Relaxed structures from a DFT study of Ca on Ga's site at the coherent twin boundary on (111) in GaP (F-43m); a rotation twin

They can include metastable forms, forms that only their symmetry keeps from distorting, and reference structures, such as a clean host or a free molecule. Many lattices were held, and may come from another functional. Learned potentials proposed many of the starting structures, and made any amorphous part.

A periodic cell with the fault and a point defect at one site (1 Ca, 143 Ga and 144 P atoms, charge -1), relaxed in r2SCAN:
288
Lattice="11.5961 -6.695 0 0 13.3901 0 0 0 37.8991" pbc="T T T"
P 9.66 -3.353 2.338
P 3.862 0 2.338
P 7.729 -0.003 2.349
P 11.594 -0.026 2.325
P 1.933 3.342 2.338
P 9.665 3.344 2.338
P 5.816 3.356 2.325
P 3.864 6.692 2.349
P 7.73 6.695 2.338
P 11.594 6.692 2.349
P 1.928 10.04 2.338
P 5.777 10.051 2.325
Ga 11.595 -4.465 3.145
Ga 5.791 -1.114 3.139
Ga 9.66 -1.126 3.139
Ga 3.887 2.242 3.104
Ga 7.736 2.231 3.139
Ga 11.595 2.202 3.103
Ga 1.933 5.569 3.139
Ga 5.802 5.581 3.139
Ga 9.661 5.576 3.145
Ga 3.857 8.926 3.139
Ga 7.706 8.937 3.104
Ga 1.932 12.271 3.145
P 3.897 2.248 5.448
P 11.594 2.189 5.447
P 7.695 8.943 5.448
P 11.594 -4.471 5.503
P 5.788 -1.113 5.502
P 9.66 -1.129 5.502
P 7.738 2.232 5.502
P 1.932 5.566 5.502
P 5.804 5.582 5.502
P 9.666 5.578 5.503
P 3.855 8.928 5.502
P 1.927 12.273 5.503
Ga 7.719 -2.233 6.291
Ga 11.594 -2.245 6.304
Ga 1.979 1.141 6.256
Ga 5.802 1.121 6.291
Ga 9.665 1.104 6.29
Ga 11.595 4.404 6.256
Ga 3.873 4.462 6.291
Ga 7.738 4.465 6.303
Ga 1.927 7.799 6.291
Ga 5.79 7.816 6.291
Ga 9.613 7.836 6.256
Ga 3.855 11.16 6.304
P 2.15 1.24 8.562
P 11.595 4.206 8.56
P 9.443 7.935 8.561
P 11.595 -2.25 8.67
P 7.69 -2.2 8.657
P 5.846 1.13 8.657
P 9.651 1.062 8.657
P 3.903 4.495 8.657
P 7.743 4.469 8.67
P 1.942 7.757 8.657
P 5.747 7.825 8.657
P 3.85 11.164 8.67
Ga 9.609 -3.319 9.437
Ga 3.918 0.029 9.437
Ga 11.595 -0.018 9.449
Ga 9.662 3.283 9.437
Ga 1.985 3.376 9.437
Ga 5.811 3.353 9.449
Ga 7.676 6.724 9.437
Ga 1.932 9.978 9.437
Ga 5.783 10.048 9.449
Ga 7.729 -0.003 9.455
Ga 3.864 6.692 9.456
Ca 11.594 6.691 9.513
P 9.657 -3.355 11.834
P 5.796 -3.347 11.835
P 3.862 0.008 11.834
P 7.73 -0.001 11.842
P 1.938 3.341 11.834
P 5.799 3.348 11.835
P 9.671 3.345 11.834
P -0.001 6.693 11.835
P 3.865 6.694 11.842
P 7.733 6.703 11.834
P 1.924 10.04 11.834
P -0.001 0 12.173
Ga 3.859 -2.229 12.613
Ga 7.732 -2.234 12.626
Ga 5.794 1.115 12.626
Ga 9.664 1.118 12.626
Ga -0.001 4.457 12.613
Ga 3.863 4.46 12.625
Ga 7.735 4.466 12.613
Ga 1.931 7.813 12.626
Ga 5.8 7.81 12.626
Ga 9.642 -5.568 12.701
Ga 1.952 1.127 12.701
Ga -0.001 11.134 12.701
P 3.861 -2.228 14.991
P 7.724 -2.23 15.001
P 5.802 1.123 15.001
P 9.667 1.111 15.001
P 0 4.46 14.991
P 3.872 4.464 15.001
P 7.735 4.467 14.991
P 1.929 7.806 15.001
P 5.795 7.818 15.001
P 9.628 -5.558 15.062
P 1.968 1.137 15.062
P 0 11.119 15.062
Ga 7.707 -4.448 15.825
Ga 1.932 -1.114 15.791
Ga 5.793 -1.11 15.779
Ga 9.662 -1.121 15.779
Ga 0 2.232 15.791
Ga 3.889 2.247 15.825
Ga 7.737 2.235 15.779
Ga 1.934 5.574 15.779
Ga 5.803 5.585 15.779
Ga 9.664 5.581 15.791
Ga 0 8.901 15.825
Ga 3.859 8.93 15.779
P 7.717 -4.452 18.187
P 1.937 -1.115 18.165
P 5.796 -1.111 18.154
P 9.664 -1.117 18.154
P 0.001 2.238 18.165
P 3.881 2.243 18.187
P 7.735 2.236 18.154
P 1.934 5.578 18.154
P 5.802 5.584 18.154
P 9.661 5.58 18.165
P 0.001 8.912 18.187
P 3.863 8.931 18.154
Ga 9.663 -3.344 18.948
Ga 0.001 0.003 18.942
Ga 3.868 0.004 18.948
Ga 7.732 0.003 18.936
Ga 9.664 3.349 18.948
Ga 1.935 3.351 18.948
Ga 3.866 6.698 18.936
Ga 7.73 6.699 18.948
Ga 1.933 10.043 18.948
Ga 5.786 -3.337 18.955
Ga 5.812 3.358 18.955
Ga 0.001 6.683 18.955
P 5.793 -3.341 21.322
P 9.664 -3.343 21.317
P 0.001 0.003 21.312
P 3.868 0.003 21.317
P 7.732 0.003 21.308
P 9.664 3.35 21.317
P 1.934 3.352 21.317
P 5.805 3.354 21.322
P 0.001 6.691 21.322
P 3.867 6.698 21.308
P 7.731 6.698 21.317
P 1.935 10.045 21.317
Ga 9.665 -5.576 22.098
Ga 3.863 -2.227 22.106
Ga 7.731 -2.227 22.098
Ga 1.934 1.119 22.098
Ga 5.801 1.119 22.098
Ga 9.664 1.117 22.098
Ga 0.001 4.463 22.106
Ga 3.868 4.468 22.098
Ga 7.735 4.468 22.106
Ga 1.935 7.812 22.098
Ga 5.797 7.814 22.098
Ga 0.001 11.161 22.098
P 9.665 -5.576 24.466
P 3.866 -2.228 24.472
P 7.732 -2.228 24.466
P 1.934 1.119 24.466
P 5.8 1.119 24.466
P 9.664 1.118 24.466
P 0.001 4.465 24.472
P 3.867 4.467 24.466
P 7.733 4.467 24.472
P 1.935 7.813 24.466
P 5.799 7.814 24.466
P 0.001 11.162 24.466
Ga 7.732 -4.46 25.25
Ga 1.933 -1.112 25.254
Ga 5.8 -1.112 25.253
Ga 9.664 -1.113 25.253
Ga 0.001 2.234 25.254
Ga 3.867 2.235 25.25
Ga 7.733 2.234 25.253
Ga 1.935 5.582 25.253
Ga 5.799 5.583 25.253
Ga 9.666 5.583 25.254
Ga 0.001 8.93 25.251
Ga 3.866 8.929 25.253
P 7.732 -4.461 27.615
P 1.934 -1.113 27.618
P 5.799 -1.113 27.617
P 9.664 -1.113 27.617
P 0.001 2.234 27.618
P 3.867 2.234 27.615
P 7.732 2.234 27.617
P 1.934 5.582 27.617
P 5.799 5.582 27.617
P 9.665 5.582 27.618
P 0.001 8.929 27.615
P 3.866 8.929 27.617
Ga 5.799 -3.345 28.41
Ga 9.664 -3.345 28.409
Ga 0.001 0.002 28.41
Ga 3.866 0.003 28.409
Ga 7.732 0.003 28.409
Ga 1.934 3.35 28.409
Ga 5.799 3.35 28.41
Ga 9.665 3.35 28.409
Ga 0.001 6.698 28.41
Ga 3.866 6.697 28.409
Ga 7.732 6.698 28.409
Ga 1.933 10.045 28.409
P 5.799 -3.347 30.785
P 9.664 -3.347 30.785
P 0.001 0.001 30.784
P 3.866 0.002 30.785
P 7.731 0.001 30.784
P 1.934 3.349 30.785
P 5.798 3.348 30.785
P 9.664 3.348 30.785
P 0.001 6.697 30.785
P 3.866 6.696 30.784
P 7.731 6.697 30.785
P 1.933 10.043 30.785
Ga 7.732 -4.462 31.577
Ga 1.933 -1.114 31.574
Ga 5.799 -1.114 31.575
Ga 9.664 -1.115 31.575
Ga 0.001 2.232 31.574
Ga 3.866 2.233 31.577
Ga 7.732 2.232 31.575
Ga 1.934 5.58 31.575
Ga 5.798 5.581 31.575
Ga 9.665 5.581 31.574
Ga 0.001 8.928 31.578
Ga 3.866 8.927 31.575
P 7.73 -4.464 33.938
P 1.93 -1.115 33.934
P 5.798 -1.116 33.935
P 9.663 -1.116 33.935
P 0 2.229 33.934
P 3.865 2.231 33.938
P 7.731 2.231 33.935
P 1.933 5.579 33.935
P 5.798 5.579 33.935
P 9.665 5.58 33.934
P 0 8.926 33.938
P 3.865 8.926 33.935
Ga 9.663 -5.58 34.728
Ga 3.863 -2.231 34.721
Ga 7.731 -2.231 34.728
Ga 1.932 1.115 34.728
Ga 5.799 1.115 34.728
Ga 9.662 1.115 34.728
Ga 0 4.46 34.721
Ga 3.865 4.464 34.728
Ga 7.733 4.464 34.721
Ga 1.933 7.81 34.728
Ga 5.797 7.81 34.728
Ga 0 11.158 34.728
P 7.729 -2.233 37.089
P 11.595 -2.24 37.078
P 1.931 1.113 37.089
P 5.798 1.114 37.089
P 9.662 1.112 37.089
P 3.865 4.462 37.089
P 7.735 4.465 37.078
P 1.932 7.808 37.089
P 5.795 7.809 37.089
P 9.663 7.808 37.089
P -0.001 11.158 37.089
P 3.859 11.16 37.078
Ga 9.663 -3.35 37.88
Ga 3.864 -0.002 37.88
Ga 7.73 -0.002 37.886
Ga 1.931 3.345 37.88
Ga 9.662 3.346 37.879
Ga 5.806 3.351 37.869
Ga -0.001 6.683 37.869
Ga 3.864 6.693 37.886
Ga 7.73 6.693 37.879
Ga 1.932 10.041 37.879
Ga 5.788 10.046 37.869
Ga -0.001 13.388 37.888

A periodic cell with the fault and a point defect at one site (1 Ca, 143 Ga and 144 P atoms, charge -1), relaxed in r2SCAN:
288
Lattice="11.5961 -6.695 0 0 13.3901 0 0 0 37.8991" pbc="T T T"
P 5.795 -3.345 2.343
P 9.666 -3.348 2.348
P 0.001 0.001 2.35
P 3.865 0.001 2.349
P 7.728 0.003 2.343
P 1.933 3.348 2.349
P 5.797 3.348 2.349
P 9.667 3.35 2.343
P 0 6.692 2.343
P 3.866 6.692 2.343
P 7.734 6.698 2.343
P 1.933 10.045 2.348
Ga 7.728 -4.459 3.134
Ga 1.934 -1.112 3.147
Ga 5.799 -1.114 3.141
Ga 9.659 -1.113 3.134
Ga 0.003 2.231 3.147
Ga 3.863 2.231 3.147
Ga 7.735 2.236 3.134
Ga 1.934 5.58 3.14
Ga 5.804 5.582 3.134
Ga 9.664 5.58 3.14
Ga 0.002 8.923 3.134
Ga 3.865 8.923 3.134
P 7.723 -4.455 5.491
P 1.934 -1.111 5.508
P 5.797 -1.113 5.5
P 9.654 -1.111 5.491
P 0.004 2.231 5.508
P 3.863 2.231 5.508
P 7.74 2.24 5.491
P 1.934 5.578 5.499
P 5.809 5.584 5.491
P 9.667 5.582 5.499
P 0.003 8.917 5.491
P 3.865 8.917 5.491
Ga 9.653 -5.569 6.28
Ga 7.728 -2.228 6.298
Ga 11.584 -2.225 6.28
Ga 1.934 1.117 6.336
Ga 5.81 1.126 6.281
Ga 9.664 1.117 6.293
Ga 3.879 4.47 6.281
Ga 7.736 4.468 6.298
Ga 1.934 7.807 6.298
Ga 5.799 7.812 6.293
Ga 0.003 11.145 6.28
Ga 3.865 11.146 6.281
P 9.643 -5.566 8.63
P 11.576 -2.217 8.63
P 5.821 1.129 8.631
P 3.887 4.478 8.63
P 0 11.134 8.63
P 3.867 11.135 8.631
P 7.728 -2.228 8.66
P 1.934 1.117 8.703
P 9.664 1.117 8.652
P 7.736 4.467 8.66
P 1.934 7.807 8.66
P 5.799 7.812 8.651
Ga 3.92 -0.03 9.42
Ga 1.934 3.411 9.419
Ga 11.544 6.665 9.418
Ga 9.662 -3.345 9.455
Ga 7.736 0.004 9.46
Ga 11.592 0.004 9.461
Ga 9.665 3.343 9.461
Ga 5.802 3.35 9.456
Ga 3.871 6.699 9.46
Ga 7.727 6.699 9.46
Ga 1.934 10.041 9.456
Ga 5.799 10.038 9.46
P 4.132 -0.153 11.724
P 1.933 3.66 11.722
P 11.323 6.537 11.721
P 9.674 -3.352 11.833
P 7.785 -0.011 11.836
P 11.579 0.054 11.836
P 5.79 3.343 11.834
P 9.626 3.306 11.837
P 3.883 6.748 11.836
P 7.676 6.684 11.836
P 5.835 10.002 11.836
P 1.933 10.054 11.833
Ca 1.927 1.117 12.522
Ga 7.74 -2.237 12.617
Ga 11.582 -2.167 12.614
Ga 5.86 1.097 12.614
Ga 9.663 1.116 12.638
Ga 11.549 4.418 12.614
Ga 3.881 4.528 12.614
Ga 7.722 4.459 12.617
Ga 1.933 7.822 12.617
Ga 5.798 7.812 12.638
Ga 9.6 7.793 12.614
Ga 3.914 11.115 12.614
P 9.667 -5.576 14.994
P 7.733 -2.233 14.992
P 11.595 -2.236 14.993
P 5.796 1.119 14.994
P 9.664 1.116 15.008
P 3.867 4.46 14.993
P 7.728 4.462 14.992
P 1.933 7.814 14.992
P 5.798 7.811 15.008
P 0.004 11.159 14.994
P 3.861 11.159 14.993
P 1.933 1.116 15.213
Ga 7.736 -4.465 15.782
Ga 11.594 -4.462 15.834
Ga 5.796 -1.115 15.772
Ga 9.667 -1.12 15.782
Ga 3.867 2.233 15.833
Ga 7.726 2.23 15.782
Ga 1.933 5.577 15.771
Ga 5.794 5.576 15.782
Ga 9.664 5.58 15.772
Ga 0.002 8.932 15.782
Ga 3.863 8.932 15.783
Ga 1.933 12.272 15.833
P 5.795 -1.115 18.149
P 1.932 5.576 18.149
P 9.664 5.58 18.149
P 7.728 -4.459 18.159
P 11.569 -4.448 18.199
P 9.658 -1.117 18.159
P 3.892 2.247 18.199
P 7.732 2.236 18.159
P 5.802 5.579 18.158
P 0.003 8.922 18.159
P 3.862 8.922 18.159
P 1.932 12.243 18.199
Ga 0 0 18.943
Ga 3.863 0 18.942
Ga 7.726 0.002 18.936
Ga 11.594 -0.005 18.937
Ga 1.932 3.346 18.943
Ga 9.667 3.349 18.936
Ga 3.865 6.69 18.936
Ga 7.734 6.698 18.936
Ga 5.793 10.044 18.937
Ga 9.646 -3.339 18.971
Ga 5.814 3.357 18.97
Ga 1.932 10.023 18.971
P 9.652 -3.343 21.336
P 3.866 -0.002 21.316
P 7.728 0 21.311
P 11.595 -0.003 21.311
P 1.932 3.349 21.317
P 9.664 3.348 21.311
P 5.807 3.353 21.335
P 3.864 6.692 21.311
P 7.732 6.695 21.311
P 11.593 6.693 21.317
P 1.932 10.03 21.336
P 5.795 10.043 21.311
Ga 7.721 -2.228 22.107
Ga 11.594 -2.232 22.101
Ga 1.932 1.115 22.096
Ga 5.798 1.115 22.101
Ga 9.662 1.115 22.094
Ga 3.865 4.463 22.101
Ga 7.738 4.468 22.107
Ga 11.595 4.462 22.101
Ga 1.931 7.8 22.107
Ga 5.797 7.81 22.093
Ga 9.661 7.81 22.101
Ga 3.864 11.157 22.101
P 7.725 -2.23 24.475
P 11.595 -2.232 24.471
P 1.931 1.115 24.467
P 5.797 1.115 24.471
P 9.662 1.115 24.465
P 3.864 4.463 24.471
P 7.734 4.465 24.475
P 11.594 4.462 24.471
P 1.931 7.805 24.475
P 5.797 7.81 24.465
P 9.661 7.809 24.471
P 3.865 11.157 24.471
Ga 11.595 -4.465 25.253
Ga 5.794 -1.115 25.259
Ga 9.661 -1.116 25.253
Ga 3.863 2.23 25.253
Ga 7.731 2.231 25.253
Ga 11.594 2.229 25.253
Ga 1.931 5.575 25.259
Ga 5.797 5.579 25.253
Ga 9.664 5.579 25.259
Ga 3.864 8.924 25.253
Ga 7.728 8.926 25.253
Ga 1.931 12.273 25.253
P 11.594 -4.465 27.62
P 5.795 -1.117 27.624
P 9.661 -1.117 27.62
P 3.863 2.23 27.62
P 7.73 2.23 27.62
P 11.594 2.23 27.62
P 1.931 5.577 27.624
P 5.797 5.578 27.62
P 9.662 5.578 27.624
P 3.864 8.925 27.621
P 7.728 8.926 27.62
P 1.931 12.273 27.62
Ga 9.661 -3.349 28.411
Ga 3.862 -0.001 28.413
Ga 7.729 -0.001 28.413
Ga 11.594 -0.002 28.413
Ga 1.931 3.345 28.413
Ga 5.796 3.346 28.411
Ga 9.662 3.346 28.413
Ga 3.864 6.693 28.413
Ga 7.729 6.694 28.413
Ga 11.595 6.694 28.414
Ga 1.931 10.041 28.411
Ga 5.796 10.041 28.413
P 5.797 -3.348 30.791
P 9.663 -3.348 30.789
P -0.001 0 30.791
P 3.864 0 30.791
P 7.73 0 30.79
P 1.932 3.347 30.791
P 5.797 3.347 30.79
P 9.663 3.347 30.79
P -0.001 6.695 30.791
P 3.865 6.695 30.791
P 7.73 6.695 30.79
P 1.932 10.042 30.789
Ga 7.731 -4.464 31.58
Ga 1.932 -1.116 31.58
Ga 5.798 -1.116 31.58
Ga 9.663 -1.117 31.58
Ga -0.001 2.231 31.58
Ga 3.865 2.231 31.58
Ga 7.73 2.231 31.58
Ga 1.932 5.579 31.58
Ga 5.797 5.579 31.58
Ga 9.662 5.579 31.58
Ga 0 8.927 31.58
Ga 3.864 8.926 31.58
P 7.731 -4.463 33.942
P 1.932 -1.116 33.942
P 5.798 -1.116 33.943
P 9.663 -1.116 33.942
P 0 2.231 33.942
P 3.865 2.232 33.942
P 7.73 2.232 33.942
P 1.932 5.58 33.943
P 5.798 5.579 33.942
P 9.663 5.579 33.943
P 0 8.927 33.942
P 3.865 8.927 33.942
Ga 9.664 -5.579 34.731
Ga 3.865 -2.231 34.731
Ga 7.731 -2.232 34.732
Ga 1.933 1.116 34.732
Ga 5.797 1.116 34.731
Ga 9.663 1.116 34.731
Ga 0 4.463 34.731
Ga 3.865 4.463 34.731
Ga 7.73 4.463 34.732
Ga 1.933 7.812 34.732
Ga 5.798 7.811 34.731
Ga 0 11.159 34.731
P 9.665 -5.579 37.093
P 3.865 -2.23 37.093
P 7.732 -2.232 37.094
P 1.933 1.116 37.095
P 5.797 1.117 37.093
P 9.664 1.116 37.093
P 0.001 4.463 37.093
P 3.865 4.463 37.093
P 7.73 4.464 37.094
P 1.933 7.812 37.094
P 5.798 7.811 37.093
P 0.001 11.16 37.093
Ga 5.797 -3.346 37.883
Ga 9.665 -3.348 37.886
Ga 0.001 0.001 37.888
Ga 3.865 0.001 37.887
Ga 7.73 0.001 37.882
Ga 1.933 3.348 37.886
Ga 5.797 3.347 37.887
Ga 9.665 3.349 37.882
Ga 0.001 6.694 37.883
Ga 3.866 6.694 37.882
Ga 7.732 6.696 37.882
Ga 1.933 10.045 37.886

A periodic cell with the fault and a point defect at one site (1 Ca, 143 Ga and 144 P atoms, charge -1), relaxed in r2SCAN:
288
Lattice="11.5961 -6.695 0 0 13.3901 0 0 0 37.8991" pbc="T T T"
P 5.789 -3.343 2.346
P 9.628 -3.326 2.29
P 0.004 0.004 2.346
P 3.861 0.004 2.346
P 7.723 0.007 2.346
P 11.594 -0.008 2.346
P 1.933 3.344 2.345
P 5.833 3.369 2.29
P 9.672 3.352 2.346
P 3.867 6.687 2.345
P 7.738 6.702 2.346
P 1.932 10.004 2.29
Ga 7.726 -4.454 3.136
Ga 11.546 -4.433 3.098
Ga 5.79 -1.11 3.145
Ga 9.654 -1.114 3.136
Ga 7.736 2.241 3.136
Ga 3.915 2.262 3.097
Ga 1.933 5.572 3.145
Ga 5.808 5.582 3.136
Ga 9.671 5.585 3.145
Ga 0.004 8.92 3.137
Ga 3.861 8.92 3.136
Ga 1.933 12.218 3.098
P 11.367 -4.328 5.401
P 4.093 2.366 5.401
P 1.932 12.011 5.401
P 5.786 -1.107 5.512
P 9.625 -1.08 5.504
P 11.585 2.184 5.504
P 7.778 2.25 5.504
P 1.933 5.569 5.512
P 5.835 5.614 5.504
P 9.674 5.588 5.512
P 3.875 8.879 5.504
P 7.682 8.945 5.504
Ga 7.718 -2.222 6.293
Ga 11.548 -2.195 6.279
Ca 1.931 1.117 6.305
Ga 5.851 1.144 6.279
Ga 9.662 1.118 6.294
Ga 11.591 4.407 6.279
Ga 3.913 4.499 6.279
Ga 7.744 4.473 6.293
Ga 1.932 7.799 6.293
Ga 5.797 7.812 6.294
Ga 9.61 7.838 6.279
Ga 3.871 11.102 6.279
P 9.668 -5.577 8.664
P 3.862 -2.224 8.664
P 7.728 -2.228 8.668
P 5.792 1.118 8.664
P 9.663 1.119 8.667
P 0.002 4.462 8.664
P 3.861 4.462 8.664
P 7.732 4.467 8.668
P 1.932 7.811 8.668
P 5.797 7.813 8.667
P 0.001 11.166 8.664
P 1.933 1.119 8.959
Ga 5.79 -3.343 9.455
Ga 9.665 -3.346 9.456
Ga 3.878 -0.005 9.528
Ga 7.725 0.008 9.455
Ga 11.593 -0.005 9.455
Ga 5.795 3.349 9.457
Ga 1.932 3.366 9.528
Ga 9.67 3.352 9.455
Ga 3.867 6.69 9.455
Ga 7.735 6.703 9.455
Ga 11.583 6.691 9.528
Ga 1.932 10.048 9.456
P 5.799 -3.347 11.844
P 9.666 -3.348 11.848
P 7.733 0.001 11.844
P 11.594 0.005 11.844
P 5.793 3.348 11.848
P 9.66 3.348 11.844
P 3.865 6.7 11.844
P 7.726 6.696 11.844
P 1.932 10.049 11.848
P 3.892 -0.014 11.903
P 1.931 3.382 11.903
P 11.568 6.681 11.903
Ga 7.733 -2.231 12.628
Ga 1.932 1.118 12.618
Ga 9.662 1.118 12.629
Ga 7.727 4.464 12.628
Ga 1.931 7.816 12.628
Ga 5.797 7.813 12.629
Ga 11.586 -2.217 12.655
Ga 5.812 1.119 12.655
Ga 3.873 4.478 12.655
Ga 11.589 4.451 12.655
Ga 9.647 7.814 12.654
Ga 3.87 11.147 12.655
P 9.655 -5.574 15.019
P 7.728 -2.23 15.002
P 11.587 -2.226 15.02
P 1.932 1.117 15
P 5.805 1.121 15.02
P 9.663 1.116 15.003
P 3.872 4.468 15.02
P 7.731 4.465 15.002
P 1.932 7.809 15.002
P 5.797 7.812 15.003
P -0.001 11.15 15.02
P 3.865 11.15 15.02
Ga 7.724 -4.459 15.795
Ga 1.932 -1.113 15.789
Ga 5.798 -1.115 15.79
Ga 9.655 -1.112 15.795
Ga 0.001 2.232 15.789
Ga 3.862 2.231 15.79
Ga 7.736 2.236 15.795
Ga 1.932 5.58 15.79
Ga 5.804 5.583 15.795
Ga 9.662 5.579 15.79
Ga -0.001 8.92 15.795
Ga 3.863 8.92 15.795
P 11.595 -4.464 18.16
P 5.797 -1.117 18.161
P 9.659 -1.115 18.163
P 3.864 2.23 18.16
P 7.733 2.232 18.163
P 1.932 5.578 18.161
P 5.801 5.58 18.164
P 9.662 5.578 18.161
P -0.001 8.921 18.163
P 3.864 8.922 18.163
P 7.726 8.927 18.163
P 1.932 12.273 18.16
Ga 9.661 -3.348 18.943
Ga 3.864 -0.001 18.944
Ga 7.728 0 18.947
Ga 11.595 -0.004 18.947
Ga 1.931 3.346 18.944
Ga 5.798 3.347 18.943
Ga 9.665 3.347 18.948
Ga 3.865 6.692 18.948
Ga 7.732 6.695 18.948
Ga 1.931 10.04 18.943
Ga 5.795 10.042 18.947
Ga -0.001 13.389 18.944
P 9.663 -3.35 21.311
P 3.865 -0.002 21.312
P 7.73 -0.001 21.314
P 1.933 3.345 21.312
P 5.798 3.346 21.311
P 9.664 3.346 21.314
P 0 6.692 21.314
P 3.866 6.692 21.314
P 7.732 6.694 21.314
P 1.933 10.04 21.311
P 5.797 10.041 21.314
P 0 13.388 21.312
Ga 9.664 -5.581 22.098
Ga 7.73 -2.234 22.098
Ga 1.933 1.114 22.097
Ga 5.797 1.114 22.098
Ga 9.663 1.114 22.099
Ga 0 4.46 22.098
Ga 3.865 4.46 22.098
Ga 7.731 4.461 22.098
Ga 1.933 7.809 22.098
Ga 5.798 7.809 22.099
Ga 0.001 11.157 22.098
Ga 3.864 11.157 22.098
P 7.731 -2.234 24.463
P 1.933 1.113 24.463
P 5.798 1.114 24.463
P 9.664 1.113 24.464
P 0 4.461 24.463
P 3.866 4.461 24.463
P 7.731 4.461 24.463
P 1.933 7.808 24.463
P 5.799 7.809 24.464
P 9.664 7.809 24.463
P 0.001 11.156 24.463
P 3.866 11.156 24.463
Ga 0.001 2.23 25.25
Ga 3.866 2.229 25.25
Ga 1.933 12.272 25.25
Ga 5.798 -1.118 25.25
Ga 9.664 -1.119 25.25
Ga 7.731 2.229 25.25
Ga 1.933 5.577 25.25
Ga 5.799 5.577 25.25
Ga 9.664 5.577 25.25
Ga 0.001 8.925 25.25
Ga 3.865 8.924 25.25
Ga 7.732 8.924 25.25
P 5.799 -1.118 27.613
P 9.664 -1.119 27.613
P 0 2.23 27.612
P 3.867 2.23 27.612
P 7.731 2.229 27.613
P 1.934 5.577 27.613
P 5.799 5.577 27.613
P 9.664 5.577 27.613
P 0.001 8.924 27.613
P 3.866 8.924 27.613
P 7.732 8.925 27.613
P 1.934 12.271 27.612
Ga 9.664 -3.35 28.408
Ga 0.002 -0.002 28.405
Ga 3.865 -0.002 28.405
Ga 7.731 -0.002 28.406
Ga 1.933 3.344 28.405
Ga 5.799 3.345 28.408
Ga 9.664 3.345 28.406
Ga 0 6.693 28.407
Ga 3.867 6.693 28.406
Ga 7.731 6.693 28.406
Ga 1.933 10.04 28.408
Ga 5.799 10.04 28.407
P 9.665 -3.35 30.782
P 0.003 -0.001 30.778
P 3.865 -0.001 30.778
P 7.732 -0.002 30.78
P 1.934 3.343 30.778
P 5.799 3.345 30.782
P 9.665 3.345 30.78
P 0.001 6.693 30.78
P 3.867 6.693 30.78
P 7.732 6.693 30.78
P 1.934 10.04 30.782
P 5.799 10.04 30.78
Ga 1.934 -1.118 31.574
Ga 5.797 -1.117 31.567
Ga 9.665 -1.118 31.574
Ga 0.002 2.229 31.574
Ga 3.866 2.229 31.574
Ga 7.733 2.229 31.574
Ga 1.934 5.574 31.567
Ga 5.799 5.578 31.574
Ga 9.667 5.578 31.567
Ga 0.001 8.924 31.574
Ga 3.867 8.924 31.574
Ga 7.732 8.924 31.574
P 7.73 -4.464 33.933
P 1.933 -1.117 33.934
P 5.794 -1.115 33.923
P 9.663 -1.117 33.933
P 0.002 2.23 33.933
P 3.866 2.23 33.934
P 7.733 2.23 33.933
P 1.934 5.571 33.923
P 5.8 5.578 33.933
P 9.669 5.581 33.923
P 0.001 8.924 33.933
P 3.866 8.924 33.933
Ga 3.866 -2.233 34.724
Ga 7.723 -2.228 34.714
Ga 1.934 1.114 34.731
Ga 5.799 1.113 34.724
Ga 9.664 1.114 34.729
Ga 0.002 4.462 34.723
Ga 3.866 4.462 34.723
Ga 7.741 4.467 34.713
Ga 1.934 7.799 34.714
Ga 5.799 7.809 34.729
Ga 9.664 7.809 34.723
Ga 0 11.157 34.723
P 9.665 -5.577 37.081
P 7.712 -2.22 37.068
P 11.594 -2.234 37.081
P 1.933 1.116 37.091
P 5.797 1.118 37.082
P 9.664 1.116 37.091
P 3.867 4.461 37.081
P 7.751 4.475 37.068
P 1.933 7.788 37.068
P 5.798 7.811 37.091
P 0.003 11.158 37.082
P 3.863 11.158 37.082
Ga 9.64 -3.334 37.846
Ga 5.822 3.361 37.846
Ga 1.933 10.015 37.846
Ga 0 -0.001 37.887
Ga 3.867 -0.001 37.887
Ga 7.726 0.005 37.882
Ga 11.595 -0.007 37.882
Ga 1.933 3.349 37.887
Ga 9.67 3.349 37.882
Ga 3.868 6.688 37.882
Ga 7.736 6.7 37.882
Ga 5.792 10.044 37.883
